Relaxed structures: P63mc ZnO(10-10) on 6H SiC(10-10)

3 cells of ZnO(10-10) on 1 of SiC(10-10), with [1-210] along [1-210]; the film is strained by −3.3% and −4.9% in the plane and +4.8% along its normal. The learned potential PET-MAD placed the film on the substrate, for up to three pairs of terminations. DFT then relaxed up to 6 Å on each side of the interface, with the rest of the substrate held and the rest of the film rigid, and the same atoms of each slab alone.

The interface (42 C, 48 O, 42 Si and 48 Zn atoms), relaxed in r2SCAN+rVV10:
180
Lattice="3.0743 0 0 0 15.0858 0 0 0 56" pbc="T T F"
Si 1.538 5.045 7.599
C 1.537 11.921 7.622
C 1.533 6.829 7.738
Si 1.532 10.199 7.867
Si 3.07 7.479 8.421
C 3.07 9.378 8.454
C 0.001 1.846 8.633
Si 3.073 0.132 8.759
Si 1.537 2.516 9.333
Si 1.536 12.536 9.331
C 1.538 4.379 9.402
C 1.537 14.413 9.361
Si 0.001 5.031 10.266
C 3.073 6.912 10.278
Si 3.073 10.065 10.294
C 3.074 11.944 10.271
Si 1.535 7.527 11.148
Si 1.537 0.032 11.191
C 1.537 1.903 11.18
C 1.536 9.428 11.151
Si 3.074 2.523 12.044
Si 3.074 12.567 12.042
C 3.074 14.45 12.04
C 0.001 4.409 12.05
Si 1.537 5.031 12.934
C 1.537 6.916 12.934
Si 1.537 10.062 12.934
C 1.537 11.948 12.934
Si 0 0.004 13.821
C 0 1.895 13.821
Si 0 7.547 13.821
C 0 9.438 13.821
Si 1.537 2.519 14.709
C 1.537 4.405 14.709
Si 1.537 12.574 14.709
C 1.537 14.459 14.709
Si 0 5.031 15.596
C 0 6.916 15.596
Si 0 10.062 15.596
C 0 11.948 15.596
Si 1.537 0.004 16.483
C 1.537 1.895 16.483
Si 1.537 7.547 16.483
C 1.537 9.438 16.483
Si 0 2.519 17.371
C 0 4.405 17.371
Si 0 12.574 17.371
C 0 14.459 17.371
Si 1.537 5.031 18.258
C 1.537 6.916 18.258
Si 1.537 10.062 18.258
C 1.537 11.948 18.258
Si 0 0.004 19.146
C 0 1.895 19.146
Si 0 7.547 19.146
C 0 9.438 19.146
Si 1.537 2.519 20.033
C 1.537 4.405 20.033
Si 1.537 12.574 20.033
C 1.537 14.459 20.033
Si 0.006 5.038 20.917
Si 0.015 10.047 20.943
C 3.072 11.937 20.915
C 0.019 6.923 20.955
Si 1.522 0.001 21.79
C 1.531 1.896 21.809
C 1.558 9.438 21.849
Si 1.563 7.553 21.867
Si 3.069 2.541 22.685
C 0.025 4.425 22.679
Si 3.052 12.56 22.677
C 3.054 14.445 22.656
Si 1.569 5.041 23.591
C 1.515 11.898 23.57
C 1.593 6.925 23.7
Si 1.57 10.021 23.665
Si 3.03 0.017 24.412
C 3.05 1.889 24.457
C 0.042 9.439 24.545
Si 0.067 7.59 24.582
Si 1.387 12.725 25.196
C 1.491 14.505 25.238
Si 1.511 2.537 25.298
C 1.597 4.349 25.285
Zn 0.06 5.041 26.33
O 0.163 7.118 26.254
Zn 0.366 9.916 26.483
O 1.169 11.97 26.68
O 1.452 2.045 26.934
Zn 1.353 0.035 27.086
Zn 1.771 7.524 27.605
O 1.895 9.478 27.695
Zn 2.705 12.56 27.908
Zn 2.968 2.748 28.047
O 2.901 14.479 28.108
O 0.316 4.611 28.183
Zn 2.019 5.047 29.516
O 2.066 7.052 29.476
Zn 2.15 9.902 29.608
O 2.401 1.985 29.746
O 2.38 11.885 29.654
Zn 2.495 0.047 29.883
Zn 0.549 7.455 30.698
O 0.614 9.439 30.743
Zn 0.843 12.479 30.737
Zn 0.872 2.647 30.811
O 0.604 4.561 30.787
O 0.972 14.434 30.828
O 0.748 1.946 32.61
Zn 0.748 5.01 32.621
O 0.748 6.975 32.61
Zn 0.748 10.038 32.621
O 0.748 12.003 32.61
Zn 0.748 15.067 32.621
Zn 2.285 2.496 33.68
O 2.285 4.461 33.691
Zn 2.285 7.525 33.68
O 2.285 9.489 33.691
Zn 2.285 12.553 33.68
O 2.285 14.518 33.691
O 2.285 1.946 35.544
O 2.285 6.975 35.544
O 2.285 12.003 35.544
Zn 2.285 5.01 35.555
Zn 2.285 10.038 35.555
Zn 2.285 15.067 35.555
Zn 0.748 2.496 36.614
O 0.748 4.461 36.625
Zn 0.748 7.525 36.614
O 0.748 9.489 36.625
Zn 0.748 12.553 36.614
O 0.748 14.518 36.625
O 0.748 1.946 38.479
Zn 0.748 5.01 38.49
O 0.748 6.975 38.479
Zn 0.748 10.038 38.49
O 0.748 12.003 38.479
Zn 0.748 15.067 38.49
Zn 2.285 2.496 39.548
Zn 2.285 7.525 39.548
Zn 2.285 12.553 39.548
O 2.285 4.461 39.56
O 2.285 9.489 39.56
O 2.285 14.518 39.56
O 2.285 1.946 41.413
Zn 2.285 5.01 41.424
O 2.285 6.975 41.413
Zn 2.285 10.038 41.424
O 2.285 12.003 41.413
Zn 2.285 15.067 41.424
Zn 0.748 2.496 42.483
O 0.748 4.461 42.494
Zn 0.748 7.525 42.483
O 0.748 9.489 42.494
Zn 0.748 12.553 42.483
O 0.748 14.518 42.494
O 0.748 1.931 44.33
O 0.748 6.959 44.33
O 0.748 11.988 44.33
Zn 0.748 4.994 44.373
Zn 0.748 10.023 44.373
Zn 0.748 15.052 44.373
Zn 2.284 2.512 45.358
O 2.285 4.462 45.445
Zn 2.284 7.541 45.358
O 2.285 9.491 45.445
Zn 2.284 12.569 45.358
O 2.285 14.519 45.445
O 2.283 1.929 47.236
O 2.283 6.958 47.236
O 2.283 11.986 47.236
Zn 2.283 5.02 47.381
Zn 2.283 10.048 47.381
Zn 2.283 15.077 47.381
Zn 0.745 2.705 48.039
Zn 0.745 7.734 48.039
Zn 0.745 12.762 48.039
O 0.746 4.504 48.381
O 0.746 9.533 48.381
O 0.746 14.561 48.381

The strained slab of P63mc ZnO(10-10) alone (48 O and 48 Zn atoms), relaxed in r2SCAN+rVV10:
96
Lattice="3.0743 0 0 0 15.0858 0 0 0 35.84" pbc="T T F"
O 0.913 2.004 7.092
O 0.913 7.032 7.092
O 0.913 12.062 7.091
Zn 0.912 0.205 7.433
Zn 0.912 5.233 7.433
Zn 0.912 10.262 7.433
Zn 2.451 2.52 8.093
Zn 2.45 7.548 8.092
Zn 2.45 12.577 8.092
O 2.45 4.459 8.236
O 2.449 9.488 8.236
O 2.45 14.517 8.237
O 2.452 1.963 10.026
O 2.452 6.992 10.026
O 2.452 12.021 10.027
Zn 2.45 0.014 10.114
Zn 2.45 5.043 10.114
Zn 2.45 10.072 10.114
Zn 0.915 2.496 11.099
O 0.913 4.461 11.143
Zn 0.915 7.524 11.099
O 0.913 9.491 11.142
Zn 0.915 12.553 11.099
O 0.913 14.518 11.143
O 0.915 1.963 12.978
Zn 0.914 5.026 12.989
O 0.915 6.991 12.978
Zn 0.914 10.055 12.989
O 0.915 12.02 12.978
Zn 0.914 15.084 12.989
Zn 2.452 2.513 14.048
Zn 2.452 7.541 14.048
Zn 2.452 12.57 14.048
O 2.451 4.478 14.059
O 2.451 9.506 14.059
O 2.451 14.535 14.059
O 2.452 1.963 15.913
Zn 2.451 5.026 15.924
O 2.452 6.991 15.913
Zn 2.451 10.055 15.924
O 2.452 12.02 15.913
Zn 2.451 15.084 15.924
Zn 0.914 2.513 16.982
O 0.914 4.478 16.994
Zn 0.914 7.541 16.982
O 0.914 9.506 16.994
Zn 0.914 12.57 16.982
O 0.914 14.535 16.994
O 0.915 1.963 18.847
O 0.915 6.991 18.847
O 0.915 12.02 18.847
Zn 0.914 5.026 18.858
Zn 0.914 10.055 18.858
Zn 0.914 15.084 18.858
Zn 2.452 2.513 19.917
O 2.451 4.478 19.928
Zn 2.452 7.541 19.917
O 2.451 9.506 19.928
Zn 2.452 12.57 19.917
O 2.451 14.535 19.928
O 2.452 1.963 21.781
Zn 2.451 5.026 21.792
O 2.452 6.991 21.781
Zn 2.451 10.055 21.792
O 2.452 12.02 21.781
Zn 2.451 15.084 21.792
Zn 0.914 2.513 22.851
O 0.914 4.478 22.862
Zn 0.914 7.541 22.851
O 0.914 9.506 22.862
Zn 0.914 12.57 22.851
O 0.914 14.535 22.862
O 0.914 1.947 24.698
Zn 0.914 5.011 24.741
O 0.914 6.976 24.698
Zn 0.914 10.04 24.741
O 0.914 12.005 24.698
Zn 0.914 15.068 24.741
Zn 2.451 2.529 25.726
Zn 2.451 7.557 25.726
Zn 2.451 12.586 25.726
O 2.451 4.479 25.813
O 2.451 9.507 25.813
O 2.451 14.536 25.813
O 2.449 1.946 27.604
O 2.449 6.974 27.604
O 2.449 12.003 27.604
Zn 2.45 0.008 27.749
Zn 2.45 5.036 27.749
Zn 2.45 10.065 27.749
Zn 0.911 2.722 28.407
Zn 0.911 7.75 28.407
Zn 0.911 12.779 28.407
O 0.913 4.521 28.749
O 0.913 9.549 28.749
O 0.913 14.578 28.749

The interface (42 C, 48 O, 42 Si and 48 Zn atoms), relaxed in r2SCAN+rVV10:
180
Lattice="3.0743 0 0 0 15.0858 0 0 0 56" pbc="T T F"
Si 1.536 0.103 7.546
C 1.539 1.813 7.475
Si 0 2.552 8.117
C 0.001 14.342 8.128
Si 3.072 12.49 8.226
C 3.072 4.348 8.351
Si 1.535 5.103 8.964
C 1.536 11.892 9.097
C 1.534 6.904 9.218
Si 1.535 10.034 9.238
Si 3.071 7.5 9.936
Si 0.001 0.03 10.01
C 0.001 1.878 9.999
C 3.072 9.418 10.009
Si 1.538 2.534 10.855
C 1.538 4.403 10.879
Si 1.536 12.566 10.896
C 1.538 14.433 10.851
Si 0 5.029 11.739
C 3.074 6.921 11.783
Si 3.073 10.047 11.803
C 3.074 11.932 11.757
Si 1.536 7.52 12.644
Si 1.537 0.019 12.654
C 1.537 1.891 12.65
C 1.536 9.431 12.652
Si 0 2.519 13.536
C 0 4.405 13.536
Si 0 12.574 13.536
C 0 14.459 13.536
Si 1.537 5.031 14.424
C 1.537 6.916 14.424
Si 1.537 10.062 14.424
C 1.537 11.948 14.424
Si 0 0.004 15.311
C 0 1.895 15.311
Si 0 7.547 15.311
C 0 9.438 15.311
Si 1.537 2.519 16.199
C 1.537 4.405 16.199
Si 1.537 12.574 16.199
C 1.537 14.459 16.199
Si 0 5.031 17.086
C 0 6.916 17.086
Si 0 10.062 17.086
C 0 11.948 17.086
Si 1.537 0.004 17.974
C 1.537 1.895 17.974
Si 1.537 7.547 17.974
C 1.537 9.438 17.974
Si 0 2.519 18.861
C 0 4.405 18.861
Si 0 12.574 18.861
C 0 14.459 18.861
Si 1.537 5.031 19.748
C 1.537 6.916 19.748
Si 1.537 10.062 19.748
C 1.537 11.948 19.748
Si 0.004 7.546 20.603
C 0.001 9.436 20.583
Si 0.001 -0.001 20.674
C 3.072 1.887 20.67
C 1.532 4.38 21.511
Si 1.535 2.497 21.585
Si 1.514 12.59 21.553
C 1.539 14.468 21.578
C 0.023 6.889 22.343
Si 3.071 10.072 22.331
Si 3.068 5 22.382
C 3.038 11.953 22.449
C 1.539 9.431 23.132
Si 1.567 7.547 23.177
C 1.535 1.873 23.427
Si 1.549 15.064 23.42
C 3.056 4.366 24.144
Si 3.072 2.511 24.315
Si 3.008 12.589 24.261
C 0.018 14.432 24.285
C 1.609 6.908 24.92
Si 1.535 9.983 24.897
Si 1.52 5.033 24.986
C 1.432 11.871 25.116
Si 0.082 7.558 25.726
C 0.001 9.355 25.654
O 0.041 2.039 25.97
Zn 0.309 0.021 26.189
O 1.139 12.091 26.637
Zn 0.972 4.937 27.199
O 0.246 7.029 27.329
Zn 0.327 10.224 27.349
O 1.949 14.807 27.62
Zn 2.432 2.542 27.72
Zn 2.521 12.925 27.728
O 2.557 4.393 28.284
Zn 1.788 7.768 28.304
O 1.839 9.694 28.406
Zn 2.117 0.073 29.605
O 2.17 2.017 29.6
O 2.291 12.406 29.678
Zn 2.223 5.085 30.03
O 2.046 7.035 30.047
Zn 2.079 10.487 30.094
Zn 0.629 2.52 30.803
O 0.594 14.788 30.835
Zn 0.718 12.853 30.906
O 0.695 4.464 31.024
Zn 0.503 7.762 30.965
O 0.53 9.72 30.979
Zn 0.64 0.174 32.788
O 0.64 2.139 32.777
Zn 0.64 5.202 32.788
O 0.64 7.167 32.777
Zn 0.64 10.231 32.788
O 0.64 12.196 32.777
Zn 2.177 2.689 33.846
Zn 2.177 7.718 33.846
Zn 2.177 12.746 33.846
O 2.177 4.654 33.858
O 2.177 9.682 33.858
O 2.177 14.711 33.858
Zn 2.177 0.174 35.722
O 2.177 2.139 35.711
Zn 2.177 5.202 35.722
O 2.177 7.167 35.711
Zn 2.177 10.231 35.722
O 2.177 12.196 35.711
Zn 0.64 2.689 36.781
O 0.64 4.654 36.792
Zn 0.64 7.718 36.781
O 0.64 9.682 36.792
Zn 0.64 12.746 36.781
O 0.64 14.711 36.792
O 0.64 2.139 38.645
O 0.64 7.167 38.645
O 0.64 12.196 38.645
Zn 0.64 0.174 38.656
Zn 0.64 5.202 38.656
Zn 0.64 10.231 38.656
Zn 2.177 2.689 39.715
O 2.177 4.654 39.726
Zn 2.177 7.718 39.715
O 2.177 9.682 39.726
Zn 2.177 12.746 39.715
O 2.177 14.711 39.726
Zn 2.177 0.174 41.591
O 2.177 2.139 41.58
Zn 2.177 5.202 41.591
O 2.177 7.167 41.58
Zn 2.177 10.231 41.591
O 2.177 12.196 41.58
Zn 0.64 2.689 42.649
Zn 0.64 7.718 42.649
Zn 0.64 12.746 42.649
O 0.64 4.654 42.66
O 0.64 9.682 42.66
O 0.64 14.711 42.66
Zn 0.64 0.159 44.54
O 0.639 2.124 44.496
Zn 0.64 5.187 44.54
O 0.639 7.152 44.496
Zn 0.64 10.216 44.54
O 0.639 12.181 44.496
Zn 2.176 2.705 45.525
Zn 2.176 7.734 45.525
Zn 2.176 12.762 45.525
O 2.177 4.655 45.612
O 2.177 9.683 45.612
O 2.177 14.712 45.612
O 2.174 2.122 47.402
O 2.174 7.151 47.402
O 2.174 12.179 47.402
Zn 2.175 0.184 47.547
Zn 2.175 5.212 47.547
Zn 2.175 10.241 47.547
Zn 0.637 2.898 48.205
Zn 0.637 7.927 48.205
Zn 0.637 12.955 48.205
O 0.638 4.697 48.547
O 0.638 9.725 48.547
O 0.638 14.754 48.547

The interface (42 C, 48 O, 42 Si and 48 Zn atoms), relaxed in r2SCAN+rVV10:
180
Lattice="3.0743 0 0 0 15.0858 0 0 0 56" pbc="T T F"
Si 3.066 12.787 7.129
C 1.531 11.799 7.704
Si 1.53 9.98 7.95
C 3.067 9.108 8.423
C 1.536 5.955 8.451
Si 0.001 0.016 8.658
C 3.073 1.814 8.657
Si 3.072 7.008 8.679
Si 1.535 2.582 9.261
C 1.535 4.7 9.373
Si 1.537 12.525 9.544
C 1.538 14.396 9.485
Si 3.074 9.995 10.42
C 0 11.881 10.384
Si 3.073 5.052 10.459
C 0.001 6.914 10.536
C 1.538 1.963 11.212
Si 1.538 0.061 11.257
Si 1.537 7.526 11.333
C 1.537 9.413 11.273
Si 0 2.513 12.138
C 0.001 14.475 12.147
C 0 4.388 12.193
Si 0 12.585 12.184
Si 1.537 5.031 13.067
C 1.537 6.916 13.067
Si 1.537 10.062 13.067
C 1.537 11.948 13.067
Si 0 0.004 13.955
C 0 1.895 13.955
Si 0 7.547 13.955
C 0 9.438 13.955
Si 1.537 2.519 14.842
C 1.537 4.405 14.842
Si 1.537 12.574 14.842
C 1.537 14.459 14.842
Si 0 5.031 15.73
C 0 6.916 15.73
Si 0 10.062 15.73
C 0 11.948 15.73
Si 1.537 0.004 16.617
C 1.537 1.895 16.617
Si 1.537 7.547 16.617
C 1.537 9.438 16.617
Si 0 2.519 17.505
C 0 4.405 17.505
Si 0 12.574 17.505
C 0 14.459 17.505
Si 1.537 5.031 18.392
C 1.537 6.916 18.392
Si 1.537 10.062 18.392
C 1.537 11.948 18.392
Si 0 0.004 19.279
C 0 1.895 19.279
Si 0 7.547 19.279
C 0 9.438 19.279
Si 1.537 2.519 20.167
C 1.537 4.405 20.167
Si 1.537 12.574 20.167
C 1.537 14.459 20.167
Si 0.004 5.036 21.057
C 0.007 6.939 21.061
Si 0.012 10.075 21.129
C 0 11.94 21.058
C 1.52 1.875 21.932
Si 1.519 15.076 21.892
Si 1.547 7.6 21.953
C 1.555 9.51 22.091
C 3.053 14.455 22.677
Si 3.054 2.419 22.835
C 0.013 4.328 22.849
Si 3.068 12.598 22.823
Si 1.556 4.981 23.679
C 1.554 6.868 23.66
C 1.53 12.213 23.863
Si 1.57 10.146 24.049
Si 3.033 14.687 24.493
C 3.023 1.673 24.623
Si 0.016 7.468 24.572
C 0.045 9.357 24.844
C 1.499 13.682 24.971
Si 1.483 2.276 25.482
C 1.585 4.384 25.567
Si 0.078 5.485 26.004
Zn 0.448 9.567 26.874
Zn 1.11 13.422 26.883
O 1.347 1.657 27.016
O 0.923 11.42 27.409
O 0.378 5.865 27.609
Zn 1.279 3.867 27.73
O 2.007 8.778 28.12
O 2.682 13.934 28.174
Zn 2.841 1.235 28.261
Zn 1.945 6.9 28.43
Zn 2.47 11.78 28.468
O 2.811 3.326 28.647
Zn 2.24 9.213 30.062
Zn 2.459 14.126 30.129
O 2.482 0.995 30.156
O 2.212 6.134 30.208
Zn 2.501 4.186 30.342
O 2.385 11.151 30.259
Zn 0.943 1.577 31.223
O 0.707 8.668 31.197
O 0.93 13.644 31.246
O 0.968 3.542 31.323
Zn 0.683 6.719 31.289
Zn 0.847 11.694 31.3
O 0.836 1.067 33.118
Zn 0.835 4.131 33.129
O 0.836 6.096 33.118
Zn 0.835 9.159 33.129
O 0.836 11.124 33.118
Zn 0.835 14.188 33.129
Zn 2.373 1.617 34.187
O 2.372 3.582 34.199
Zn 2.373 6.646 34.187
O 2.372 8.611 34.199
Zn 2.373 11.675 34.187
O 2.372 13.639 34.199
O 2.373 1.067 36.052
Zn 2.372 4.131 36.063
O 2.373 6.096 36.052
Zn 2.372 9.159 36.063
O 2.373 11.124 36.052
Zn 2.372 14.188 36.063
Zn 0.836 1.617 37.122
O 0.835 3.582 37.133
Zn 0.836 6.646 37.122
O 0.835 8.611 37.133
Zn 0.836 11.675 37.122
O 0.835 13.639 37.133
O 0.836 1.067 38.986
Zn 0.835 4.131 38.997
O 0.836 6.096 38.986
Zn 0.835 9.159 38.997
O 0.836 11.124 38.986
Zn 0.835 14.188 38.997
Zn 2.373 1.617 40.056
O 2.372 3.582 40.067
Zn 2.373 6.646 40.056
O 2.372 8.611 40.067
Zn 2.373 11.675 40.056
O 2.372 13.639 40.067
O 2.373 1.067 41.921
Zn 2.372 4.131 41.932
O 2.373 6.096 41.921
Zn 2.372 9.159 41.932
O 2.373 11.124 41.921
Zn 2.372 14.188 41.932
Zn 0.836 1.617 42.99
O 0.835 3.582 43.002
Zn 0.836 6.646 42.99
O 0.835 8.611 43.002
Zn 0.836 11.675 42.99
O 0.835 13.639 43.002
O 0.835 1.052 44.837
O 0.835 6.081 44.837
O 0.835 11.109 44.837
Zn 0.835 4.115 44.881
Zn 0.835 9.144 44.881
Zn 0.835 14.173 44.881
Zn 2.372 1.633 45.866
Zn 2.372 6.662 45.866
Zn 2.372 11.691 45.866
O 2.372 3.583 45.953
O 2.372 8.612 45.953
O 2.372 13.64 45.953
O 2.37 1.05 47.743
O 2.37 6.079 47.743
O 2.37 11.108 47.743
Zn 2.371 4.141 47.888
Zn 2.371 9.169 47.888
Zn 2.371 14.198 47.888
Zn 0.832 1.827 48.546
Zn 0.832 6.855 48.546
Zn 0.832 11.884 48.546
O 0.834 3.625 48.888
O 0.834 8.654 48.888
O 0.834 13.682 48.888
